Relaxed structures from a DFT study of Nb on Si's site at the Frank partial of vacancy type in Si (Fd-3m)

They can include metastable forms and reference structures, such as a clean host or a free molecule. Learned potentials proposed many of the starting structures, and made any amorphous part.

The defect in the dipole's cell (NbSi615, net moment 1 μB), relaxed in r2SCAN:
616
Lattice="21.269 -20.057 -2.2998 19.0102 20.057 1.6686 0 0 15.3992" pbc="T T T"
Si 34.032 -6.054 -0.571
Si 34.039 -3.658 -0.584
Si 36.273 -2.789 -0.599
Si 31.861 -7.071 -0.533
Si 29.613 -3.183 -0.537
Si 22.987 -13.38 -0.356
Si 23.021 -11.027 -0.366
Si 29.709 -10.606 -0.442
Si 25.249 -10.154 -0.397
Si 25.286 -7.793 -0.403
Si 20.749 -7.281 -0.365
Si 27.471 -6.788 -0.439
Si 20.756 -4.971 -0.371
Si 27.51 -4.408 -0.425
Si 16.364 -4.159 -0.358
Si 22.958 -4.189 -0.385
Si 22.864 -1.901 -0.363
Si 18.424 -17.275 -0.311
Si 20.699 -16.521 -0.33
Si 20.73 -14.17 -0.33
Si 16.179 -13.316 -0.283
Si 16.2 -10.952 -0.283
Si 18.482 -10.331 -0.324
Si 18.509 -8.011 -0.34
Si 14.029 -6.873 -0.292
Si 14.054 -4.539 -0.335
Si 24.99 -1.08 -0.345
Si 11.762 -9.706 -0.18
Si 11.738 -7.319 -0.156
Si 24.957 1.185 -0.244
Si 7.356 -6.049 -0.072
Si 27.253 1.364 -0.1
Si 7.391 -3.633 -0.034
Si 9.664 -2.887 -0.044
Si 0.561 0.393 0.037
Si 2.811 -0.379 0.055
Si 7.312 0.437 0.138
Si 9.551 -0.352 0.245
Si 30.761 0.352 1.214
Si 32.916 -2.872 1.346
Si 13.213 -1.371 1.256
Si 32.985 -0.431 1.267
Si 39.699 -0.377 1.33
Si 37.455 0.397 1.322
Si 30.725 -6.345 1.399
Si 30.752 -3.924 1.375
Si 15.495 -1.138 1.402
Si 30.608 2.912 1.435
Si 32.876 3.658 1.404
Si 32.915 6.079 1.435
Si 26.36 -13.256 1.539
Si 26.389 -10.878 1.524
Si 28.57 -9.881 1.485
Si 28.607 -7.489 1.476
Si 24.126 -7.127 1.531
Si 24.134 -4.798 1.537
Si 26.321 -3.844 1.52
Si 19.663 -1.911 1.521
Si 15.46 1.127 1.494
Si 17.571 1.948 1.548
Si 28.549 7.375 1.525
Si 28.521 9.758 1.542
Si 21.847 -17.286 1.594
Si 24.108 -16.488 1.579
Si 17.308 -14.123 1.635
Si 24.13 -14.125 1.567
Si 19.586 -13.42 1.602
Si 19.619 -11.081 1.596
Si 21.873 -10.31 1.565
Si 15.109 -10.09 1.649
Si 21.9 -7.976 1.557
Si 15.114 -7.745 1.629
Si 17.404 -7.235 1.588
Si 17.434 -4.937 1.569
Si 19.655 -4.217 1.555
Si 12.977 -3.653 1.589
Si 26.118 -1.545 1.637
Si 21.812 -1.14 1.557
Si 21.759 1.159 1.617
Si 23.949 4.192 1.638
Si 26.249 4.578 1.637
Si 19.55 5.009 1.65
Si 26.263 6.911 1.612
Si 21.777 8.05 1.644
Si 21.794 10.367 1.649
Si 24.077 10.981 1.614
Si 24.092 13.344 1.629
Si 12.835 -10.642 1.728
Si 23.912 1.916 1.672
Si 17.357 4.224 1.662
Si 12.772 4.413 1.732
Si 19.542 7.316 1.664
Si 14.985 7.804 1.71
Si 15.017 10.164 1.719
Si 17.243 11.046 1.688
Si 17.273 13.398 1.692
Si 19.528 14.193 1.67
Si 19.556 16.542 1.681
Si 21.831 17.294 1.671
Si 8.415 -6.99 1.837
Si 10.662 -6.365 1.794
Si 10.671 -3.946 1.838
Si 12.797 6.791 1.752
Si 10.563 10.584 1.778
Si 3.973 -3.55 1.92
Si 6.245 -2.801 1.908
Si 10.692 3.137 1.932
Si 6.223 3.657 1.941
Si 6.232 6.051 1.914
Si 8.413 7.047 1.881
Si 6.191 -0.388 2.038
Si 27.731 0.159 1.971
Si 3.949 0.407 1.993
Si 3.985 2.8 1.954
Si 10.581 0.669 2.225
Si 29.701 -0.673 3.043
Si 12.636 -0.123 3.125
Si 36.314 -0.395 3.238
Si 34.082 0.402 3.211
Si 31.864 -7.072 3.317
Si 34.035 -6.054 3.281
Si 34.046 -3.658 3.27
Si 29.59 -3.147 3.272
Si 36.277 -2.79 3.255
Si 34.015 2.818 3.315
Si 36.285 3.569 3.292
Si 29.709 -10.603 3.402
Si 25.285 -7.799 3.449
Si 27.475 -6.795 3.413
Si 27.508 -4.416 3.426
Si 16.487 -1.899 3.352
Si 18.634 -1.135 3.44
Si 14.255 1.579 3.423
Si 29.614 3.982 3.397
Si 29.618 6.402 3.423
Si 31.861 7.026 3.375
Si 18.416 -17.279 3.545
Si 20.694 -16.525 3.524
Si 20.727 -14.174 3.524
Si 22.985 -13.384 3.496
Si 23.019 -11.031 3.487
Si 18.474 -10.341 3.526
Si 25.249 -10.159 3.455
Si 18.497 -8.022 3.512
Si 20.736 -7.295 3.486
Si 20.735 -4.988 3.482
Si 14.046 -4.546 3.516
Si 16.352 -4.167 3.493
Si 22.934 -4.209 3.467
Si 22.776 -1.927 3.508
Si 24.882 -1.105 3.547
Si 18.554 1.164 3.482
Si 20.692 1.94 3.517
Si 25.167 7.787 3.534
Si 25.168 10.129 3.534
Si 27.442 10.68 3.481
Si 16.171 -13.325 3.568
Si 16.192 -10.962 3.567
Si 14.022 -6.88 3.559
Si 24.847 1.161 3.65
Si 27.308 3.691 3.573
Si 13.974 3.859 3.628
Si 20.647 4.246 3.565
Si 16.158 4.814 3.598
Si 22.861 4.969 3.555
Si 16.155 7.143 3.623
Si 22.881 7.269 3.56
Si 18.377 7.999 3.594
Si 18.396 10.332 3.605
Si 20.648 11.11 3.577
Si 20.675 13.447 3.588
Si 16.129 14.137 3.624
Si 22.955 14.143 3.564
Si 16.148 16.501 3.624
Si 18.406 17.303 3.612
Si 11.756 -9.714 3.67
Si 11.732 -7.325 3.695
Si 11.663 7.482 3.692
Si 11.701 9.871 3.695
Si 13.877 10.881 3.652
Si 13.904 13.259 3.65
Si 7.358 -6.05 3.777
Si 7.393 -3.633 3.815
Si 9.666 -2.887 3.806
Si 27.119 1.397 3.848
Si 9.556 6.314 3.802
Si 2.81 -0.38 3.91
Si 0.559 0.394 3.898
Si 7.362 2.873 3.868
Si 9.546 3.884 3.852
Si 7.315 0.437 3.985
Si 9.554 -0.352 4.092
Si 30.701 0.36 5.024
Si 13.213 -1.37 5.112
Si 32.938 -0.431 5.099
Si 30.718 -6.329 5.236
Si 30.726 -3.896 5.203
Si 32.901 -2.87 5.189
Si 39.681 -0.377 5.187
Si 37.425 0.393 5.183
Si 28.572 -9.888 5.333
Si 28.612 -7.499 5.323
Si 15.495 -1.139 5.265
Si 30.593 2.9 5.293
Si 32.863 3.648 5.259
Si 32.906 6.069 5.285
Si 21.85 -17.286 5.443
Si 24.11 -16.489 5.429
Si 24.132 -14.126 5.417
Si 26.361 -13.258 5.389
Si 19.61 -11.088 5.448
Si 26.39 -10.881 5.374
Si 21.866 -10.317 5.416
Si 21.891 -7.984 5.408
Si 17.394 -7.244 5.44
Si 24.118 -7.137 5.38
Si 17.422 -4.946 5.422
Si 24.12 -4.809 5.386
Si 19.64 -4.226 5.409
Si 26.307 -3.858 5.368
Si 12.977 -3.654 5.441
Si 19.629 -1.92 5.386
Si 21.77 -1.145 5.434
Si 15.455 1.126 5.358
Si 17.563 1.948 5.419
Si 28.543 7.353 5.369
Si 28.518 9.742 5.389
Si 17.294 -14.133 5.488
Si 19.576 -13.428 5.454
Si 15.098 -10.102 5.5
Si 15.105 -7.756 5.48
Si 26.067 -1.565 5.486
Si 21.656 1.154 5.462
Si 23.78 1.931 5.513
Si 17.352 4.225 5.51
Si 23.927 4.202 5.482
Si 26.227 4.6 5.477
Si 19.544 5.012 5.49
Si 26.248 6.927 5.457
Si 19.539 7.318 5.512
Si 21.773 8.056 5.483
Si 21.792 10.372 5.494
Si 17.245 11.044 5.538
Si 24.075 10.985 5.469
Si 24.092 13.346 5.481
Si 17.274 13.396 5.544
Si 19.529 14.191 5.521
Si 19.555 16.541 5.534
Si 21.831 17.293 5.522
Si 12.824 -10.656 5.578
Si 10.661 -6.37 5.645
Si 12.775 4.408 5.581
Si 12.801 6.786 5.601
Si 14.988 7.801 5.559
Si 15.019 10.162 5.569
Si 10.564 10.583 5.629
Si 8.414 -6.995 5.686
Si 10.671 -3.949 5.689
Si 8.413 7.049 5.727
Si 3.974 -3.55 5.77
Si 6.246 -2.801 5.757
Si 27.661 0.139 5.848
Si 3.956 0.407 5.842
Si 3.986 2.801 5.803
Si 10.693 3.136 5.782
Si 6.224 3.659 5.789
Si 6.232 6.054 5.761
Si 6.196 -0.388 5.886
Si 10.577 0.669 6.074
Si 29.647 -0.672 6.879
Si 12.627 -0.123 6.977
Si 34.029 -6.053 7.128
Si 34.028 -3.655 7.12
Si 29.571 -3.146 7.115
Si 36.262 -2.791 7.105
Si 36.26 -0.396 7.097
Si 33.998 0.388 7.08
Si 36.265 3.558 7.146
Si 31.86 -7.075 7.15
Si 16.49 -1.899 7.217
Si 33.985 2.803 7.174
Si 31.845 7.009 7.225
Si 22.985 -13.384 7.345
Si 23.019 -11.032 7.336
Si 29.71 -10.609 7.25
Si 25.247 -10.162 7.305
Si 25.282 -7.802 7.298
Si 20.73 -7.3 7.337
Si 27.474 -6.811 7.257
Si 20.727 -4.993 7.334
Si 27.511 -4.437 7.26
Si 16.354 -4.167 7.349
Si 22.926 -4.217 7.318
Si 18.638 -1.132 7.315
Si 14.244 1.58 7.281
Si 29.584 3.952 7.274
Si 29.602 6.376 7.274
Si 27.439 10.672 7.327
Si 18.421 -17.28 7.389
Si 20.696 -16.525 7.37
Si 20.728 -14.174 7.371
Si 16.154 -13.335 7.422
Si 16.182 -10.972 7.419
Si 18.466 -10.347 7.378
Si 18.491 -8.028 7.363
Si 14.02 -6.885 7.411
Si 14.046 -4.549 7.369
Si 22.764 -1.938 7.371
Si 24.867 -1.106 7.407
Si 18.558 1.168 7.357
Si 20.694 1.952 7.403
Si 27.266 3.728 7.415
Si 20.628 4.255 7.411
Si 22.83 4.996 7.385
Si 22.868 7.288 7.404
Si 25.16 7.779 7.392
Si 18.379 7.997 7.446
Si 25.164 10.123 7.388
Si 20.65 11.104 7.429
Si 20.677 13.442 7.439
Si 22.955 14.144 7.416
Si 11.749 -9.725 7.521
Si 11.729 -7.332 7.546
Si 24.681 1.16 7.474
Si 13.976 3.861 7.481
Si 16.162 4.816 7.451
Si 16.156 7.143 7.475
Si 11.665 7.478 7.54
Si 11.704 9.865 7.541
Si 18.397 10.33 7.457
Si 13.878 10.88 7.501
Si 13.904 13.258 7.501
Si 16.129 14.137 7.475
Si 16.146 16.501 7.479
Si 18.404 17.302 7.465
Si 7.357 -6.051 7.625
Si 26.912 1.463 7.608
Si 9.556 6.314 7.649
Si 7.393 -3.634 7.664
Si 9.665 -2.888 7.656
Si 0.564 0.393 7.74
Si 7.362 2.873 7.716
Si 9.546 3.884 7.7
Si 2.814 -0.38 7.755
Si 7.315 0.437 7.835
Si 9.553 -0.352 7.943
Si 30.534 0.297 8.94
Si 30.723 -3.931 9.03
Si 32.884 -2.88 9.049
Si 13.201 -1.369 8.963
Si 32.836 -0.438 8.989
Si 39.688 -0.379 9.023
Si 37.435 0.392 9.012
Si 30.718 -6.354 9.074
Si 15.481 -1.138 9.117
Si 32.84 3.633 9.127
Si 32.884 6.048 9.136
Si 26.361 -13.262 9.238
Si 26.388 -10.887 9.223
Si 28.572 -9.896 9.181
Si 28.607 -7.511 9.171
Si 24.123 -7.134 9.231
Si 24.128 -4.802 9.233
Si 26.322 -3.89 9.207
Si 15.448 1.127 9.214
Si 30.553 2.901 9.202
Si 28.517 7.348 9.205
Si 28.509 9.739 9.239
Si 21.849 -17.288 9.291
Si 24.11 -16.491 9.277
Si 17.304 -14.126 9.333
Si 24.131 -14.129 9.266
Si 19.583 -13.422 9.301
Si 19.617 -11.081 9.296
Si 21.87 -10.312 9.266
Si 21.899 -7.976 9.256
Si 15.095 -7.77 9.331
Si 17.392 -7.248 9.292
Si 17.429 -4.947 9.276
Si 19.652 -4.218 9.266
Si 12.974 -3.654 9.291
Si 19.661 -1.912 9.255
Si 26.197 -1.584 9.255
Si 21.809 -1.122 9.306
Si 21.689 1.173 9.349
Si 17.556 1.951 9.283
Si 23.899 4.236 9.296
Si 26.233 6.907 9.321
Si 21.775 8.049 9.345
Si 21.792 10.366 9.35
Si 24.075 10.984 9.321
Si 24.091 13.345 9.332
Si 12.792 -10.694 9.429
Si 15.078 -10.125 9.351
Si 23.816 1.97 9.425
Si 17.356 4.228 9.366
Si 12.774 4.411 9.433
Si 26.206 4.576 9.355
Si 19.551 5.012 9.352
Si 19.54 7.318 9.367
Si 14.988 7.802 9.41
Si 15.019 10.162 9.419
Si 17.245 11.043 9.388
Si 17.275 13.395 9.394
Si 19.53 14.189 9.371
Si 19.557 16.539 9.383
Si 21.832 17.293 9.372
Si 8.413 -6.993 9.535
Si 10.659 -6.369 9.494
Si 10.668 -3.949 9.539
Si 12.799 6.788 9.453
Si 10.563 10.58 9.47
Si 3.974 -3.55 9.62
Si 6.246 -2.802 9.607
Si 27.535 0.314 9.593
Si 10.691 3.138 9.632
Si 6.224 3.657 9.638
Si 6.233 6.05 9.611
Si 8.414 7.045 9.576
Si 6.194 -0.389 9.735
Si 3.954 0.407 9.69
Si 3.987 2.8 9.652
Si 10.574 0.672 9.925
Si 29.457 -1.005 10.637
Si 12.622 -0.122 10.83
Si 36.267 -2.789 10.949
Si 36.288 -0.394 10.92
Si 34.043 0.399 10.891
Si 31.856 -7.065 11.008
Si 34.03 -6.054 10.979
Si 34.035 -3.659 10.967
Si 29.53 -3.354 10.977
Si 34.012 2.811 11.015
Si 36.282 3.565 10.99
Si 29.709 -10.604 11.105
Si 25.268 -7.829 11.149
Si 27.453 -6.863 11.111
Si 27.449 -4.513 11.133
Si 16.482 -1.899 11.062
Si 14.239 1.581 11.135
Si 29.461 3.927 11.139
Si 29.497 6.359 11.141
Si 31.792 6.946 11.077
Si 18.424 -17.279 11.238
Si 20.698 -16.526 11.22
Si 20.727 -14.176 11.22
Si 22.983 -13.39 11.195
Si 23.015 -11.041 11.185
Si 18.492 -10.312 11.224
Si 25.241 -10.18 11.154
Si 18.529 -7.986 11.21
Si 20.777 -7.235 11.185
Si 20.806 -4.909 11.18
Si 14.045 -4.548 11.216
Si 16.352 -4.167 11.197
Si 23.023 -4.074 11.168
Si 23.009 -1.746 11.192
Si 18.627 -1.131 11.158
Si 25.184 -0.817 11.226
Si 18.559 1.168 11.215
Nb 29.163 1.342 11.178
Si 25.218 1.531 11.23
Si 26.946 3.315 11.247
Si 25.161 7.781 11.249
Si 25.164 10.124 11.241
Si 27.437 10.676 11.178
Si 16.179 -13.307 11.263
Si 16.206 -10.943 11.266
Si 14.02 -6.883 11.259
Si 20.699 1.948 11.272
Si 13.974 3.862 11.333
Si 20.65 4.253 11.272
Si 16.16 4.818 11.303
Si 22.865 4.975 11.264
Si 16.155 7.145 11.327
Si 22.873 7.271 11.268
Si 18.379 7.998 11.299
Si 18.397 10.331 11.308
Si 20.649 11.104 11.282
Si 13.901 13.26 11.348
Si 20.677 13.442 11.29
Si 16.127 14.136 11.322
Si 22.955 14.144 11.266
Si 16.145 16.5 11.324
Si 18.404 17.301 11.311
Si 11.749 -9.722 11.37
Si 11.729 -7.33 11.393
Si 11.662 7.484 11.39
Si 11.699 9.873 11.391
Si 13.876 10.882 11.35
Si 7.357 -6.051 11.476
Si 7.392 -3.634 11.515
Si 9.664 -2.887 11.506
Si 9.555 6.316 11.501
Si 2.812 -0.38 11.604
Si 0.561 0.393 11.586
Si 7.361 2.873 11.567
Si 9.545 3.886 11.551
Si 7.312 0.437 11.685
Si 9.549 -0.352 11.792
Si 13.2 -1.371 12.812
Si 32.983 -0.426 12.82
Si 30.72 -6.346 12.943
Si 30.732 -3.92 12.931
Si 32.9 -2.87 12.891
Si 39.688 -0.377 12.871
Si 30.776 0.375 12.905
Si 37.437 0.394 12.857
Si 32.874 3.672 12.943
Si 28.573 -9.891 13.039
Si 28.608 -7.505 13.034
Si 15.48 -1.138 12.964
Si 32.913 6.081 12.985
Si 21.85 -17.287 13.142
Si 24.11 -16.49 13.128
Si 24.132 -14.128 13.117
Si 19.586 -13.416 13.149
Si 26.362 -13.261 13.09
Si 19.622 -11.074 13.144
Si 26.389 -10.885 13.076
Si 21.876 -10.301 13.112
Si 21.911 -7.962 13.105
Si 17.414 -7.225 13.137
Si 24.135 -7.107 13.076
Si 17.447 -4.927 13.117
Si 24.161 -4.767 13.085
Si 19.672 -4.204 13.103
Si 26.338 -3.786 13.064
Si 12.974 -3.655 13.14
Si 19.699 -1.9 13.064
Si 21.859 -1.121 13.103
Si 15.447 1.126 13.066
Si 21.821 1.174 13.149
Si 17.554 1.951 13.134
Si 30.614 2.923 13.076
Si 26.251 6.871 13.149
Si 28.52 7.368 13.091
Si 28.507 9.753 13.092
Si 17.307 -14.12 13.181
Si 15.115 -10.082 13.198
Si 15.121 -7.738 13.177
Si 26.311 -1.45 13.162
Si 23.989 1.939 13.18
Si 17.359 4.228 13.215
Si 23.923 4.214 13.211
Si 26.229 4.525 13.178
Si 19.555 5.012 13.202
Si 19.541 7.318 13.219
Si 21.777 8.048 13.198
Si 21.793 10.365 13.201
Si 17.244 11.044 13.238
Si 24.075 10.984 13.173
Si 24.091 13.346 13.183
Si 17.273 13.397 13.243
Si 19.529 14.19 13.22
Si 19.556 16.54 13.231
Si 21.831 17.293 13.221
Si 12.841 -10.634 13.277
Si 10.659 -6.369 13.343
Si 12.771 4.414 13.283
Si 12.797 6.792 13.302
Si 14.985 7.804 13.26
Si 15.017 10.164 13.269
Si 10.561 10.588 13.324
Si 8.412 -6.991 13.387
Si 10.668 -3.95 13.388
Si 28.042 0.202 13.397
Si 8.413 7.048 13.428
Si 3.973 -3.548 13.47
Si 6.246 -2.801 13.457
Si 3.953 0.407 13.54
Si 3.986 2.8 13.502
Si 10.69 3.139 13.482
Si 6.224 3.657 13.489
Si 6.233 6.051 13.462
Si 6.194 -0.388 13.586
Si 10.57 0.672 13.774
Si 29.775 -0.755 14.72
Si 12.618 -0.125 14.678
Si 36.323 -0.394 14.787
Si 34.094 0.403 14.762
Si 36.283 3.571 14.837
Si 16.507 -1.892 14.897
Si 34.012 2.818 14.858
Si 31.868 7.036 14.926
Si 18.66 -1.129 14.981
Si 18.616 1.17 15.033
Si 14.23 1.58 14.98
Si 29.606 4.029 14.967
Si 29.621 6.429 14.986
Si 27.438 10.68 15.033
Si 20.77 1.944 15.072
Si 27.312 3.677 15.12
Si 20.646 4.246 15.123
Si 22.851 4.974 15.131
Si 22.881 7.27 15.118
Si 25.172 7.759 15.084
Si 18.377 8 15.148
Si 25.17 10.109 15.082
Si 20.649 11.106 15.13
Si 20.676 13.444 15.139
Si 22.955 14.146 15.115
Si 13.974 3.864 15.18
Si 16.161 4.819 15.151
Si 16.153 7.146 15.175
Si 11.661 7.484 15.241
Si 11.698 9.874 15.242
Si 18.396 10.332 15.157
Si 13.876 10.881 15.201
Si 13.902 13.258 15.199
Si 16.127 14.138 15.171
Si 16.146 16.502 15.172
Si 18.404 17.303 15.159
Si 7.36 2.873 15.417
Si 9.544 3.885 15.401
Si 9.554 6.316 15.352
